Relaxed surfaces of CdZn7O8 (P3m1)

Miller indices refer to the conventional cell with roughly a = 6.6 Å, c = 5.3 Å. A slab's termination, or an adsorbate's site, needn't be the most stable one. Unless it was free, the lattice is the bulk crystal's, which may come from another functional.

A (10-10) slab (2 Cd, 16 O and 14 Zn atoms), relaxed in r2SCAN with the first 16 atoms held:
32
Lattice="5.2714 0 0 0 6.5653 0 0 0 23.8697" pbc="T T F"
O 4.591 1.518 9.962
Zn 2.63 1.602 10.01
Zn 2.63 4.964 10.01
O 4.591 5.047 9.962
O 1.978 0 10.994
Zn 5.263 0 10.991
Cd 0.014 3.283 10.98
O 2.217 3.283 10.98
Zn 2.626 0 12.876
O 4.623 0 12.876
Zn 2.63 3.283 12.922
O 4.591 3.283 13.018
O 1.978 1.63 13.817
Zn 5.263 1.632 13.818
O 1.978 4.936 13.817
Zn 5.263 4.933 13.818
O 4.607 0 7.177
O 4.604 3.283 7.336
Zn 2.794 0 7.522
Zn 2.774 3.283 7.583
Zn 5.227 1.606 8.027
Zn 5.227 4.96 8.027
O 1.949 1.628 8.12
O 1.949 4.937 8.12
O 4.592 1.693 15.688
O 4.592 4.872 15.688
Zn 2.624 1.65 15.755
Zn 2.624 4.915 15.755
Zn 0.18 3.283 16.246
O 1.994 3.283 16.561
Cd 0.142 0 16.711
O 2.238 0 16.677

A (11-20) slab (4 Cd, 32 O and 28 Zn atoms), relaxed in r2SCAN:
64
Lattice="5.2714 0 0 0 11.3714 0 0 0 27.534" pbc="T T F"
O 4.591 10.551 7.141
O 1.943 8.599 7.296
Zn 0.115 8.89 7.468
Zn 2.796 10.247 7.504
Zn 5.249 0.152 8.687
Zn 2.599 7.493 8.747
O 4.58 7.647 8.713
Cd 0.064 5.635 8.817
O 1.956 0.034 8.853
O 2.182 5.622 8.867
O 4.596 1.916 9.023
Zn 2.763 1.717 9.296
O 4.575 10.311 10.217
O 1.953 8.474 10.446
Zn 5.239 8.476 10.419
Zn 2.618 4.739 10.524
Zn 2.614 10.317 10.455
O 1.959 2.854 10.607
Zn 5.254 2.866 10.564
O 4.587 4.704 10.597
Cd 5.245 11.356 11.994
Zn 2.608 7.55 12.064
O 4.605 7.571 12.059
O 2.195 11.369 12.08
O 4.582 2.03 12.221
O 1.967 5.68 12.17
Zn 5.254 5.688 12.162
Zn 2.623 1.934 12.256
O 4.592 4.688 13.708
O 1.964 8.532 13.671
Zn 5.251 8.533 13.678
Zn 2.623 4.718 13.767
Zn 2.623 10.404 13.767
O 4.592 10.374 13.826
O 1.964 2.846 13.863
Zn 5.251 2.847 13.856
Zn 2.623 7.62 15.278
O 4.582 7.715 15.313
Zn 5.254 0.002 15.372
O 1.967 11.365 15.364
Zn 2.608 1.865 15.47
O 4.605 1.885 15.475
O 2.195 5.684 15.454
Cd 5.245 5.67 15.54
O 1.959 8.54 16.927
O 4.587 10.389 16.937
Zn 5.254 8.551 16.97
Zn 2.618 10.425 17.01
O 1.953 2.788 17.088
Zn 5.239 2.79 17.115
Zn 2.614 4.632 17.079
O 4.575 4.625 17.317
Zn 2.763 7.402 18.238
O 4.596 7.601 18.51
O 1.956 5.72 18.681
Cd 0.064 11.321 18.717
O 2.182 11.308 18.667
Zn 2.599 1.807 18.787
O 4.58 1.961 18.821
Zn 5.249 5.838 18.847
Zn 2.796 4.561 20.03
Zn 0.115 3.204 20.065
O 1.943 2.913 20.238
O 4.591 4.865 20.393

A (10-10) slab (2 Cd, 16 O and 14 Zn atoms), relaxed in r2SCAN with the first 16 atoms held:
32
Lattice="5.2714 0 0 0 6.5653 0 0 0 23.9219" pbc="T T F"
Zn 2.626 0 10.104
O 4.623 0 10.104
Zn 2.63 3.283 10.15
O 4.591 3.283 10.246
O 1.978 1.63 11.045
Zn 5.263 1.632 11.046
O 1.978 4.936 11.045
Zn 5.263 4.933 11.046
Zn 2.63 1.681 12.924
O 4.591 1.765 12.876
O 4.591 4.801 12.876
Zn 2.63 4.884 12.924
Cd 0.014 0 13.894
O 2.217 0 13.894
O 1.978 3.283 13.908
Zn 5.263 3.283 13.905
O 4.578 1.502 7.153
O 4.578 5.063 7.153
Zn 2.788 1.585 7.559
Zn 2.788 4.98 7.559
Zn 5.225 0 8.135
Cd 5.237 3.283 8.085
O 1.931 0 8.228
O 2.157 3.283 8.208
Zn 2.608 3.283 15.844
O 4.603 3.283 15.81
Zn 2.611 0 15.916
O 4.582 0 16.045
Zn 0.141 1.662 16.464
Zn 0.141 4.903 16.464
O 1.979 1.656 16.637
O 1.979 4.909 16.637

A (21-30) slab (5 Cd, 40 O and 35 Zn atoms), relaxed in r2SCAN with the first 32 atoms held:
80
Lattice="5.2714 0 0 0 17.3701 0 0 0 24.4483" pbc="T T F"
O 4.591 6.11 10.333
Zn 2.63 6.174 10.406
Zn 2.626 14.889 10.44
O 4.623 14.889 10.44
O 1.978 4.338 10.811
Zn 5.263 4.339 10.809
O 1.978 13.041 10.796
Zn 5.263 13.038 10.797
Zn 2.63 9.351 11.506
O 4.591 9.445 11.488
Zn 2.63 0.605 11.558
O 4.591 0.574 11.649
Cd 0.014 7.444 11.873
O 2.217 7.444 11.873
O 1.978 16.121 11.863
Zn 5.263 16.122 11.865
O 4.591 12.314 12.482
Zn 2.626 3.722 12.589
O 4.623 3.722 12.589
Zn 2.63 12.377 12.555
O 1.978 1.874 12.945
Zn 5.263 1.872 12.945
O 1.978 10.542 12.96
Zn 5.263 10.543 12.958
O 4.591 15.649 13.637
Zn 2.63 6.809 13.707
Zn 2.63 15.554 13.655
O 4.591 6.777 13.798
O 1.978 4.954 14.012
Zn 5.263 4.956 14.014
Cd 0.014 13.648 14.022
O 2.217 13.648 14.022
O 4.564 14.308 7.134
O 4.585 5.693 7.188
Zn 2.781 5.449 7.532
Cd 0.057 12.379 7.478
Zn 2.761 14.09 7.53
O 2.168 12.306 7.573
O 1.938 3.788 7.669
Zn 0.113 4.119 7.801
O 4.579 17.223 8.146
O 4.601 8.726 8.382
Zn 5.234 6.927 8.546
Zn 5.222 15.463 8.529
O 1.952 6.857 8.637
O 1.937 15.458 8.641
Zn 2.776 17.185 8.557
Zn 2.769 8.596 8.652
O 4.579 3.246 9.321
Zn 2.619 3.11 9.354
Zn 2.628 11.772 9.388
O 4.594 11.778 9.438
Cd 5.251 1.206 9.63
O 2.183 1.221 9.724
O 1.954 9.939 9.745
Zn 5.248 9.962 9.707
O 4.598 1.232 14.683
Zn 2.628 1.284 14.739
O 4.6 9.947 14.725
Zn 2.615 9.944 14.754
O 1.962 8.095 15.058
Zn 5.257 8.131 15.122
O 1.97 16.799 15.05
Zn 5.266 16.819 15.078
Zn 2.609 4.332 15.862
O 4.588 4.496 15.851
Zn 0.115 11.231 15.923
Zn 2.615 12.942 15.942
O 1.962 11.153 16.086
O 4.588 12.956 16.067
Cd 0.085 2.519 16.22
O 2.199 2.482 16.184
Zn 2.775 7.243 16.622
Zn 2.769 15.895 16.567
O 4.603 16.16 16.79
Zn 0.125 5.905 16.902
O 4.585 7.592 16.866
Zn 0.119 14.469 16.977
O 1.948 5.648 17.139
O 1.963 14.312 17.148
